Relaxed structures: P63/m Si3N4(10-10) on Fm-3m PbSe(111)

3 cells of Si3N4(10-10) on 4 of PbSe(111), with [1-210] along [11-2]; the film is strained by −0.2% and −0.9% in the plane and +0.5% along its normal. The learned potential PET-MAD placed the film on the substrate, for up to three pairs of terminations. DFT then relaxed up to 6 Å on each side of the interface, with the rest of the substrate held and the rest of the film rigid, and the same atoms of each slab alone.

The interface (72 N, 28 Pb, 28 Se and 54 Si atoms), relaxed in r2SCAN+rVV10:
182
Lattice="-6.5178 -3.763 0 4.3452 -7.5261 0 0 0 57.6" pbc="T T F"
Pb -0.104 -5.079 6.861
Pb -2.277 -1.316 6.861
Se 2.083 -6.323 8.237
Se -0.09 -2.56 8.237
Se 0.064 -9.99 8.355
Se -2.109 -6.227 8.355
Pb -0.058 -7.554 10.035
Pb -2.231 -3.79 10.035
Pb 2.162 -3.776 10.173
Pb -0.011 -0.013 10.173
Se -2.224 -8.81 11.861
Se 2.226 -8.747 11.929
Se -4.397 -5.048 11.861
Se 0.054 -4.984 11.929
Pb -2.173 -6.272 13.671
Pb 2.173 -6.272 13.671
Pb -4.345 -2.509 13.671
Pb 0 -2.509 13.671
Se 0 -7.526 15.445
Se -2.173 -3.763 15.445
Se 2.173 -3.763 15.445
Se 0 0 15.445
Pb -2.173 -8.78 17.219
Pb -4.345 -5.017 17.219
Pb 0 -5.017 17.219
Pb -2.173 -1.254 17.219
Se -2.173 -6.272 18.993
Se 2.173 -6.272 18.993
Se -4.345 -2.509 18.993
Se 0 -2.509 18.993
Pb 0 -7.526 20.767
Pb -2.173 -3.763 20.767
Pb 2.173 -3.763 20.767
Pb 0 0 20.767
Se -2.173 -8.78 22.541
Se -4.345 -5.017 22.541
Se 0 -5.017 22.541
Se -2.173 -1.254 22.541
Pb -2.173 -6.272 24.314
Pb 2.173 -6.272 24.314
Pb -4.345 -2.509 24.314
Pb 0 -2.509 24.314
Se -2.16 -11.274 25.894
Se -4.351 -7.488 26.021
Se 0.032 -7.581 26.253
Se -2.115 -3.731 26.317
Pb -2.219 -8.924 27.939
Pb -0.146 -5.121 27.896
Pb -4.503 -5.024 27.972
Pb -2.265 -1.316 27.976
Se -2.378 -6.399 29.253
Se 0.027 -9.877 29.578
Se 0.517 -2.689 30.216
Se 2.946 -6.417 30.692
Pb -0.169 -7.092 31.212
Pb -2.197 -3.974 31.191
Si 0.827 -2.625 32.504
Si 3.669 -7.584 32.724
Si 2.348 -5.205 32.723
N -1.462 -5.636 32.971
N 0.921 -4.298 33.026
N -0.592 -1.747 33.048
N -0.003 -8.178 33.135
N -2.788 -8.077 33.133
N -4.288 -5.589 33.098
N -2.96 -3.159 33.135
N -1.395 -10.617 33.18
N 2.376 -6.743 33.472
Si -2.825 -6.409 33.639
Si -1.372 -8.951 33.697
Si -4.319 -3.935 33.702
Si -0.35 -4.994 34.083
Si -1.814 -2.477 34.129
Si 1.064 -7.524 34.249
N 1.838 -8.783 35.137
N 0.338 -6.211 35.112
N -0.972 -3.689 35.052
N -1.387 -8.937 35.443
N -2.831 -6.414 35.401
N -4.315 -3.937 35.447
Si -0.632 -10.173 36.403
Si -2.078 -7.65 36.385
Si -3.524 -5.154 36.391
Si 1.945 -8.694 36.843
Si 0.482 -6.163 36.826
Si -0.941 -3.664 36.789
N 1.914 -7.022 37.288
N 0.47 -4.511 37.299
N -0.972 -2.014 37.298
N -3.266 -8.343 37.441
N -2.333 -4.461 37.438
N -1.819 -10.855 37.457
N 0.551 -9.486 37.463
N -0.9 -6.972 37.457
N -4.707 -5.838 37.453
Si 3.291 -6.234 37.967
Si 1.843 -3.725 37.967
Si 0.395 -1.217 37.967
Si 0.382 -9.577 39.174
Si -1.067 -7.068 39.174
Si -2.515 -4.559 39.174
N -1.032 -8.72 39.681
N 3.108 -6.335 39.682
N -2.481 -6.211 39.681
N 1.659 -3.826 39.682
N -3.929 -3.703 39.681
N 0.211 -1.317 39.682
N 1.744 -8.79 39.889
N 0.296 -6.281 39.889
N -1.153 -3.773 39.889
Si 1.732 -7.125 40.352
Si 0.284 -4.616 40.352
Si -1.165 -2.107 40.352
Si -2.223 -9.411 40.725
Si -3.672 -6.902 40.725
Si -5.12 -4.394 40.725
N -1.467 -10.647 41.677
N -2.915 -8.138 41.677
N -4.364 -5.63 41.677
N 1.88 -7.045 42.077
N 0.432 -4.536 42.077
N -1.017 -2.028 42.077
Si 2.637 -8.28 43.029
Si 1.189 -5.771 43.029
Si -0.26 -3.262 43.029
Si -1.319 -10.566 43.401
Si -2.767 -8.057 43.401
Si -4.215 -5.549 43.401
N -1.329 -8.899 43.863
N -2.778 -6.391 43.863
N -4.226 -3.882 43.863
N 1.447 -8.971 44.076
N 3.824 -7.591 44.073
N -0.001 -6.462 44.076
N 2.375 -5.082 44.073
N -1.45 -3.954 44.076
N 0.927 -2.573 44.073
Si 0.032 -8.116 44.581
Si -1.416 -5.607 44.581
Si -2.864 -3.098 44.581
Si 3.641 -7.695 45.788
Si 2.192 -5.187 45.788
Si 0.744 -2.678 45.788
N -0.163 -8.222 46.304
N 2.227 -6.839 46.276
N -1.611 -5.713 46.304
N 0.778 -4.331 46.276
N -3.06 -3.204 46.304
N -0.67 -1.822 46.276
N -1.528 -10.68 46.53
N -2.976 -8.171 46.53
N -4.425 -5.663 46.53
Si -1.537 -9.014 46.98
Si -2.985 -6.505 46.98
Si -4.434 -3.997 46.98
Si 1.044 -7.524 47.318
Si -0.405 -5.016 47.318
Si -1.853 -2.507 47.318
N 1.829 -8.744 48.259
N 0.38 -6.235 48.259
N -1.068 -3.726 48.259
N -1.427 -8.95 48.721
N -2.875 -6.441 48.721
N -4.323 -3.933 48.721
Si -0.442 -10.055 49.68
Si -1.891 -7.546 49.68
Si -3.339 -5.037 49.68
Si 1.871 -8.72 50.01
Si 0.422 -6.212 50.01
Si -1.026 -3.703 50.01
N 1.958 -6.996 50.404
N 0.51 -4.488 50.404
N -0.939 -1.979 50.404
Si 3.354 -6.19 50.575
Si 1.905 -3.681 50.575
Si 0.457 -1.172 50.575
N -1.756 -10.812 50.683
N 0.618 -9.442 50.739
N -3.204 -8.304 50.683
N -0.83 -6.933 50.739
N -4.653 -5.795 50.683
N -2.279 -4.424 50.739

The strained slab of P63/m Si3N4(10-10) alone (72 N and 54 Si atoms), relaxed in r2SCAN+rVV10:
126
Lattice="-6.5178 -3.763 0 4.3452 -7.5261 0 0 0 32" pbc="T T F"
N -0.338 -8.328 7.137
N 2.045 -6.953 7.097
N 0.585 -4.468 7.099
N -0.879 -1.933 7.099
N -1.868 -5.82 7.158
N -3.276 -3.381 7.159
Si 3.446 -7.824 7.281
Si 1.991 -5.303 7.281
N -1.692 -10.78 7.593
N -3.138 -8.275 7.592
N -4.686 -5.821 7.737
Si 0.388 -2.892 7.699
Si -1.571 -9.04 7.905
Si -3.085 -6.541 7.94
Si -4.509 -4.075 7.941
Si 0.748 -7.701 8.146
Si -0.69 -5.255 8.085
Si -2.197 -2.644 8.085
N -0.922 -3.648 9.013
N 1.762 -8.781 9.12
N 0.32 -6.284 9.12
N -1.431 -8.959 9.655
N -2.866 -6.448 9.677
N -4.319 -3.931 9.677
Si -0.635 -10.165 10.586
Si -2.078 -7.667 10.586
Si -3.533 -5.155 10.587
Si -0.924 -3.649 10.844
Si 1.936 -8.683 10.856
Si 0.492 -6.182 10.856
N 1.946 -7.01 11.31
N 0.506 -4.5 11.3
N -0.946 -1.986 11.3
N -1.809 -10.85 11.641
N 0.581 -9.465 11.588
N -3.256 -8.343 11.641
N -0.865 -6.96 11.588
N -4.705 -5.833 11.642
N -2.296 -4.439 11.555
Si 3.287 -6.237 12.094
Si 1.839 -3.728 12.094
Si 0.391 -1.22 12.094
Si 0.378 -9.58 13.301
Si -1.071 -7.071 13.301
Si -2.519 -4.562 13.301
N -1.036 -8.723 13.808
N 3.104 -6.338 13.809
N -2.485 -6.215 13.808
N 1.655 -3.829 13.809
N -3.933 -3.706 13.808
N 0.207 -1.32 13.809
N 1.74 -8.793 14.015
N 0.292 -6.285 14.015
N -1.157 -3.776 14.015
Si 1.728 -7.128 14.478
Si 0.28 -4.619 14.478
Si -1.169 -2.11 14.478
Si -2.227 -9.414 14.852
Si -3.676 -6.905 14.852
Si -5.124 -4.397 14.852
N -1.471 -10.65 15.804
N -2.92 -8.141 15.804
N -4.368 -5.633 15.804
N 1.876 -7.048 16.203
N 0.428 -4.539 16.203
N -1.021 -2.031 16.203
Si 2.633 -8.283 17.156
Si 1.185 -5.774 17.156
Si -0.264 -3.265 17.156
Si -1.323 -10.569 17.528
Si -2.771 -8.06 17.528
Si -4.22 -5.552 17.528
N -1.333 -8.902 17.989
N -2.782 -6.394 17.989
N -4.23 -3.885 17.989
N 1.443 -8.974 18.202
N 3.82 -7.594 18.2
N -0.005 -6.465 18.202
N 2.371 -5.085 18.2
N -1.454 -3.957 18.202
N 0.923 -2.576 18.2
Si 0.028 -8.119 18.707
Si -1.42 -5.61 18.707
Si -2.868 -3.101 18.707
Si 3.637 -7.698 19.915
Si 2.188 -5.19 19.915
Si 0.74 -2.681 19.915
N -0.167 -8.225 20.43
N 2.223 -6.843 20.403
N -1.615 -5.716 20.43
N 0.774 -4.334 20.403
N -3.063 -3.207 20.43
N -0.674 -1.825 20.403
N -1.532 -10.683 20.657
N -2.98 -8.175 20.657
N -4.429 -5.666 20.657
Si -1.541 -9.017 21.107
Si -2.989 -6.508 21.107
Si -4.438 -4 21.107
Si 1.04 -7.527 21.445
Si -0.409 -5.019 21.445
Si -1.857 -2.51 21.445
N 1.825 -8.747 22.386
N 0.376 -6.238 22.386
N -1.072 -3.73 22.386
N -1.431 -8.953 22.848
N -2.879 -6.445 22.848
N -4.327 -3.936 22.848
Si -0.446 -10.058 23.807
Si -1.895 -7.549 23.807
Si -3.343 -5.04 23.807
Si 1.867 -8.723 24.137
Si 0.418 -6.215 24.137
Si -1.03 -3.706 24.137
N 1.954 -6.999 24.53
N 0.506 -4.491 24.53
N -0.943 -1.982 24.53
Si 3.35 -6.193 24.702
Si 1.901 -3.684 24.702
Si 0.453 -1.175 24.702
N -1.76 -10.815 24.81
N -3.208 -8.307 24.81
N -4.657 -5.798 24.81
N 0.614 -9.445 24.866
N -0.834 -6.936 24.866
N -2.283 -4.427 24.866
